Relaxed surfaces of Fe5AlB2 (I4/mcm)

Miller indices refer to the conventional cell with roughly a = 5.6 Å, c = 10.6 Å. A slab's termination, or an adsorbate's site, needn't be the most stable one. Unless it was free, the lattice is the bulk crystal's, which may come from another functional.

A (001) slab (8 Al, 16 B and 40 Fe atoms, net moment 90.7 μB), relaxed in r2SCAN:
64
Lattice="7.9292 0 0 0 7.9292 0 0 0 24.5168" pbc="T T F"
Al 0 0 7.013
Al 3.965 0 7.013
Fe 1.982 0.564 8.318
Fe 4.535 2.021 8.333
Fe 7.358 2.021 8.333
Fe 1.982 3.356 8.333
Fe 5.947 4.573 8.333
Fe 0.571 5.908 8.333
Fe 3.394 5.908 8.333
Fe 5.947 7.365 8.318
B 5.947 1.069 9.596
B 1.055 1.975 9.636
B 2.91 1.975 9.636
B 5.947 2.932 9.649
B 1.982 4.997 9.649
B 5.02 5.954 9.636
B 6.874 5.954 9.636
B 1.982 6.861 9.596
Fe 0 0 9.686
Fe 3.965 0 9.686
Fe 0 3.965 9.665
Fe 3.965 3.965 9.665
Fe 1.982 0.654 11.064
Fe 4.648 1.982 11.079
Fe 7.246 1.982 11.079
Fe 1.982 3.26 11.088
Fe 5.947 4.669 11.088
Fe 0.683 5.947 11.079
Fe 3.282 5.947 11.079
Fe 5.947 7.275 11.064
Al 0 0 12.266
Al 3.965 0 12.266
Al 0 3.965 12.25
Al 3.965 3.965 12.25
Fe 5.947 0.704 13.428
Fe 0.683 1.982 13.438
Fe 3.282 1.982 13.438
Fe 4.648 5.947 13.438
Fe 7.246 5.947 13.438
Fe 1.982 7.225 13.428
Fe 5.947 3.311 13.453
Fe 1.982 4.619 13.453
Fe 0 3.965 14.831
Fe 3.965 3.965 14.831
Fe 0 0 14.852
Fe 3.965 0 14.852
B 1.982 1.033 14.868
B 5.02 1.989 14.88
B 6.874 1.989 14.88
B 1.982 2.896 14.92
B 5.947 5.033 14.92
B 1.055 5.94 14.88
B 2.91 5.94 14.88
B 5.947 6.897 14.868
Fe 5.947 0.608 16.184
Fe 0.571 1.943 16.184
Fe 3.394 1.943 16.184
Fe 5.947 3.401 16.199
Fe 1.982 4.529 16.199
Fe 4.535 5.986 16.184
Fe 7.358 5.986 16.184
Fe 1.982 7.321 16.184
Al 0 3.965 17.504
Al 3.965 3.965 17.504

A (001) slab (4 Al, 8 B and 20 Fe atoms, net moment 46.2 μB), relaxed in r2SCAN with the first 16 atoms held:
32
Lattice="5.6068 0 0 0 5.6068 0 0 0 23.3212" pbc="T T F"
Fe 0 0 9.664
B 2.128 0.676 9.664
B 4.931 2.128 9.664
Fe 2.803 2.803 9.664
B 0.676 3.479 9.664
B 3.479 4.931 9.664
Fe 3.732 0.928 11.063
Fe 0.928 1.875 11.063
Fe 4.678 3.732 11.063
Fe 1.875 4.678 11.063
Al 0 0 12.258
Al 2.803 2.803 12.258
Fe 1.875 0.928 13.454
Fe 4.678 1.875 13.454
Fe 0.928 3.732 13.454
Fe 3.732 4.678 13.454
Al 0 0 6.957
Al 2.803 2.803 6.957
Fe 3.769 0.965 8.303
Fe 0.965 1.838 8.303
Fe 4.641 3.769 8.303
Fe 1.838 4.641 8.303
Fe 0 0 14.871
B 3.463 0.66 14.9
B 0.66 2.143 14.9
Fe 2.803 2.803 14.871
B 4.947 3.463 14.9
B 2.143 4.947 14.9
Fe 1.814 0.99 16.197
Fe 4.617 1.814 16.197
Fe 0.99 3.793 16.197
Fe 3.793 4.617 16.197

A (114) slab (10 Al, 20 B and 50 Fe atoms, net moment 116.5 μB), relaxed in r2SCAN:
80
Lattice="7.9292 0 0 3.9646 9.4758 0 0 0 24.9938" pbc="T T F"
Fe 3.831 2.137 7.468
Fe 6 8.136 7.493
B 2.248 0.717 7.773
Al 8.041 4.538 7.943
Al 3.702 4.662 7.894
Fe 0.206 0.173 8.203
Fe 5.818 3.4 8.18
Fe 8.643 7.005 8.193
Fe 3.514 7.165 8.166
Fe 8.02 9.297 8.215
B 7.595 2.373 8.281
Fe 1.722 2.524 8.629
B 10.024 8.612 8.596
Fe 5.928 5.863 8.797
Fe 6.004 1.173 8.994
B 6.95 7.725 9.292
B 5.039 7.785 9.302
Fe 9.871 4.945 9.553
B 9.967 7.044 9.737
Fe 2.009 0.041 10.002
Al 3.866 1.534 10.044
Fe 4.517 3.817 10.23
Fe 7.29 3.754 10.238
Al 8.019 1.48 10.291
Fe 7.922 6.141 10.352
Fe 3.963 6.165 10.351
Fe 11.258 8.638 10.429
Fe 8.674 8.649 10.452
B 5.926 5.257 10.913
Fe 1.998 2.639 11.125
Fe 5.952 7.389 11.181
B 2.902 4.516 11.426
B 8.961 4.5 11.441
Fe 5.906 1.445 11.604
B 5.922 3.689 11.855
Fe 9.909 6.379 11.879
Fe 3.334 0.443 12.328
Fe 0.67 0.424 12.396
Fe 3.965 2.841 12.497
Fe 7.929 2.841 12.497
Al 3.958 7.575 12.502
Al 7.936 7.583 12.492
Fe 7.259 5.258 12.598
Fe 4.595 5.238 12.665
B 2.008 1.992 13.139
Fe 9.914 8.779 13.114
Fe 2.023 4.237 13.39
B 5.027 1.166 13.567
B 6.897 1.182 13.552
Fe 5.942 7.768 13.813
Fe 5.931 3.043 13.869
B 2.003 0.424 14.081
Fe 3.22 6.509 14.541
Fe 8.565 6.519 14.565
Fe 3.971 9.016 14.641
Fe 7.93 8.992 14.643
Al 7.839 4.202 14.703
Fe 3.412 1.864 14.764
Fe 8.569 1.928 14.756
Al 4.063 4.148 14.949
Fe 5.92 5.641 14.991
B 9.856 8.113 15.256
Fe 5.988 0.737 15.441
B 4.944 7.433 15.701
B 6.854 7.373 15.692
Fe 1.925 4.509 15.999
Fe 5.966 9.295 16.197
Fe 6.207 3.158 16.365
B 9.799 6.546 16.397
B 8.264 3.308 16.713
Fe 2.111 2.282 16.814
Fe 7.723 5.509 16.791
Fe 3.874 5.861 16.779
Fe 8.38 7.993 16.828
Fe 11.18 8.153 16.801
Al 4.227 1.02 17.1
Al 7.817 1.144 17.051
B 5.682 4.965 17.221
Fe 4.098 3.545 17.526
Fe 5.894 7.021 17.501

A (112) slab (8 Al, 16 B and 40 Fe atoms, net moment 92.4 μB), relaxed in r2SCAN with the first 25 atoms held:
64
Lattice="6.5297 0 0 0 7.9292 0 0 0 26.4235" pbc="T T F"
Fe 1.808 4.634 10.946
Fe 1.808 7.26 10.946
B 3.499 5.947 11.036
Fe 4.827 1.982 11.601
Al 6.184 0 11.795
B 2.919 1.026 11.795
B 2.919 2.938 11.795
Al 6.184 3.965 11.795
Fe 1.011 1.982 11.989
Fe 4.03 4.634 12.644
B 2.339 5.947 12.555
Fe 4.03 7.26 12.644
Fe 0.198 5.947 13.053
Fe 1.715 0 13.37
Fe 1.715 3.965 13.37
Fe 3.233 1.982 13.688
Fe 5.93 0.669 14.096
Fe 5.93 3.295 14.096
B 1.092 1.982 14.186
Fe 2.42 5.947 14.752
Al 3.777 0 14.945
Al 3.777 3.965 14.945
B 0.512 4.991 14.945
B 0.512 6.903 14.945
Fe 5.133 5.947 15.139
Fe 6.482 3.988 7.212
Fe 6.482 7.905 7.212
Fe 1.422 1.982 7.644
B 5.918 1.982 7.72
Fe 4.315 0.699 7.987
Fe 4.315 3.265 7.987
Al 2.14 4.167 8.302
Al 2.14 7.727 8.302
B 5.263 5.051 8.589
B 5.263 6.843 8.589
Fe 0.637 5.947 8.838
Fe 3.472 5.947 9.038
Fe 0.022 0.663 9.503
B 4.822 1.982 9.507
Fe 0.022 3.302 9.503
Fe 2.525 1.982 9.826
Fe 4.134 0.022 10.262
Fe 4.134 3.942 10.262
Fe 5.609 5.947 10.607
B 6.518 1.982 15.657
Fe 1.608 0.622 15.858
Fe 1.608 3.342 15.858
Fe 4.422 1.982 16.047
Fe 5.841 3.993 16.491
Fe 5.841 7.901 16.491
Fe 0.927 5.947 16.919
B 5.162 5.947 17.226
Fe 3.443 4.511 17.373
Fe 3.443 7.382 17.373
Fe 2.761 1.982 17.678
Fe 6.477 1.982 17.734
B 4.64 1.11 18.047
B 4.64 2.855 18.047
Al 1.323 0.209 18.459
Al 1.323 3.755 18.459
B 4.154 5.947 18.713
Fe 5.589 4.549 18.78
Fe 5.589 7.345 18.78
Fe 2.145 5.947 18.988

A (213) slab (12 Al, 24 B and 60 Fe atoms, net moment 139.8 μB), relaxed in r2SCAN with the first 35 atoms held:
96
Lattice="6.5297 0 0 2.4072 12.3039 0 0 0 25.836" pbc="T T F"
Fe 0 0 10.645
Fe 2.315 4.665 11.13
Al 4.468 8.068 11.153
B 7.153 5.958 11.38
B 7.733 9.06 11.416
Fe 4.215 0.461 11.519
Fe 1.518 1.835 11.46
Fe 3.112 10.034 11.473
Fe 6.53 3.832 11.661
Fe 2.315 7.204 11.803
Fe 5.825 9.935 11.848
B 5.907 1.707 11.941
Fe 5.012 5.83 11.861
B 7.733 10.908 11.905
Fe 4.215 2.999 12.191
Al 4.468 11.901 12.168
Fe 6.53 7.665 12.676
Fe 6.437 0.026 13.16
Al 2.061 3.429 13.183
B 4.746 1.319 13.41
B 5.326 4.421 13.446
Fe 7.235 5.395 13.503
Fe 4.215 8.126 13.549
Fe 8.048 9.5 13.49
Fe 6.53 11.497 13.691
Fe 6.437 2.565 13.833
Fe 2.605 1.191 13.892
Fe 3.418 5.296 13.878
B 5.326 6.269 13.935
B 5.907 9.372 13.972
Al 2.061 7.262 14.198
Fe 4.215 10.664 14.221
Fe 4.123 3.026 14.706
Fe 6.437 7.691 15.19
Al 8.591 11.094 15.213
Al 6.982 4.997 6.874
Fe 5.007 1.908 7.271
B 3.049 2.872 7.459
B 3.612 6.071 7.512
Fe 2.685 9.634 7.578
Fe 6.192 11.047 7.595
Fe 2.463 0.846 7.655
Fe 4.729 4.266 7.729
Al 6.944 8.776 7.719
Fe 0.833 2.762 7.847
B 3.593 7.76 7.817
Fe 5.531 6.779 7.882
B 4.156 11.074 7.878
Fe 1.719 6.816 7.956
Fe 0.178 0.074 8.155
Fe 2.424 4.585 8.515
Fe 4.777 9.236 8.879
Al 4.515 0.418 9.102
B 3.065 10.616 9.349
B 1.205 1.4 9.405
Fe 6.636 5.06 9.416
Fe 3.106 2.343 9.556
Fe 3.843 6.435 9.567
Fe 2.416 8.482 9.637
Fe 7.354 10.415 9.765
Fe 4.771 11.834 9.796
Fe 5.831 2.274 9.854
B 1.21 3.258 9.885
B 1.747 6.316 9.963
Al 4.475 4.226 10.136
Fe 6.627 7.683 10.092
B 4.768 9.023 15.382
Fe 4.83 0.753 15.505
B 5.32 12.072 15.466
Fe 1.787 3.472 15.579
Fe 5.682 4.93 15.589
Fe 4.114 6.863 15.699
Fe 1.008 0.685 15.801
Fe 2.675 8.879 15.806
Fe 6.434 10.259 15.936
B 2.917 1.622 15.952
B 3.474 4.694 15.99
Al 6.144 2.632 16.256
Fe 1.71 6.017 16.256
Fe 4.113 10.743 16.837
Fe 3.945 2.958 17.208
Fe 4.83 8.517 17.376
Fe 3.29 0.26 17.507
Fe 7.547 8.523 17.54
B 2.346 4.267 17.621
Al 6.129 6.564 17.63
B 2.98 7.537 17.63
Fe 8.341 11.063 17.618
Fe 1.654 2.166 17.713
Fe 3.943 5.614 17.716
Fe 6.81 4.278 17.802
B 2.93 9.26 17.845
B 1.071 0.145 17.899
Fe 5.661 1.132 18.082
Al 6.093 10.324 18.477
Fe 1.785 6.089 18.634

A (102) slab (12 Al, 24 B and 60 Fe atoms, net moment 140.1 μB), relaxed in r2SCAN:
96
Lattice="5.6068 0 0 0 15.2781 0 0 0 24.5783" pbc="T T F"
B 4.829 2.51 7.224
Al 0.156 5.89 7.167
B 0.778 10.149 7.224
Al 5.451 13.53 7.167
Fe 4.472 0.455 7.31
Fe 1.135 8.094 7.31
Fe 3.881 4.348 7.399
Fe 1.726 11.987 7.399
Fe 2.718 2.101 7.585
Fe 2.889 9.74 7.585
B 0.597 1.586 7.778
Fe 3.815 7.415 7.775
B 5.01 9.225 7.778
Fe 1.792 15.054 7.775
Fe 0.665 3.699 8.181
Fe 4.941 11.338 8.181
B 3.369 0.482 9.015
Fe 1.853 6.024 8.986
B 2.238 8.121 9.015
Fe 3.754 13.663 8.986
Fe 4.577 2.279 9.314
Fe 1.03 9.918 9.314
Fe 5.587 -0.001 9.406
Al 2.736 3.836 9.423
Fe 0.019 7.638 9.406
Al 2.871 11.476 9.423
Fe 4.707 5.29 9.547
Fe 0.9 12.929 9.547
Fe 1.808 1.642 9.832
Fe 3.798 9.281 9.832
B 3.498 7.126 9.893
B 2.109 14.765 9.893
B 0.672 6.056 10.841
B 4.935 13.695 10.841
Fe 0.92 3.936 10.986
Fe 4.687 11.575 10.986
Fe 3.735 0.249 11.068
Fe 1.872 7.888 11.068
Fe 2.795 5.571 11.311
Fe 2.812 13.21 11.311
Al 0.001 1.741 11.395
Al 5.606 9.38 11.395
Fe 3.709 3.249 11.591
Fe 1.897 10.888 11.591
Fe 4.681 7.181 11.686
Fe 0.926 14.82 11.686
B 4.918 5.076 11.755
B 0.689 12.715 11.755
B 2.114 4.03 12.824
B 3.493 11.669 12.824
Fe 1.878 1.925 12.892
Fe 3.729 9.564 12.892
Fe 0.906 5.857 12.988
Fe 4.701 13.496 12.988
Al 2.804 7.365 13.184
Al 2.802 15.004 13.184
Fe 5.599 3.534 13.268
Fe 0.008 11.173 13.268
Fe 4.675 1.217 13.511
Fe 0.931 8.856 13.511
Fe 3.723 5.169 13.592
Fe 1.883 12.808 13.592
B 3.476 3.049 13.738
B 2.131 10.688 13.738
B 0.695 1.979 14.685
Fe 4.612 7.463 14.747
B 4.912 9.618 14.685
Fe 0.995 15.102 14.747
Fe 1.904 3.815 15.031
Fe 3.703 11.454 15.031
Fe 2.823 1.468 15.172
Al 5.539 5.269 15.155
Fe 2.784 9.107 15.172
Al 0.068 12.908 15.155
Fe 1.774 6.826 15.264
Fe 3.833 14.465 15.264
B 5.041 0.985 15.563
Fe 4.656 3.082 15.592
B 0.565 8.624 15.563
Fe 0.95 10.721 15.592
Fe 3.469 5.406 16.398
Fe 2.138 13.045 16.398
Fe 1.011 1.691 16.803
B 3.4 7.519 16.8
Fe 4.596 9.33 16.803
B 2.207 15.159 16.8
Fe 5.521 7.004 16.994
Fe 0.086 14.643 16.994
Fe 1.077 4.757 17.179
Fe 4.529 12.397 17.179
Fe 3.938 1.011 17.269
Fe 1.669 8.65 17.269
Al 2.96 3.215 17.411
B 2.025 6.596 17.354
Al 2.647 10.854 17.411
B 3.582 14.235 17.354
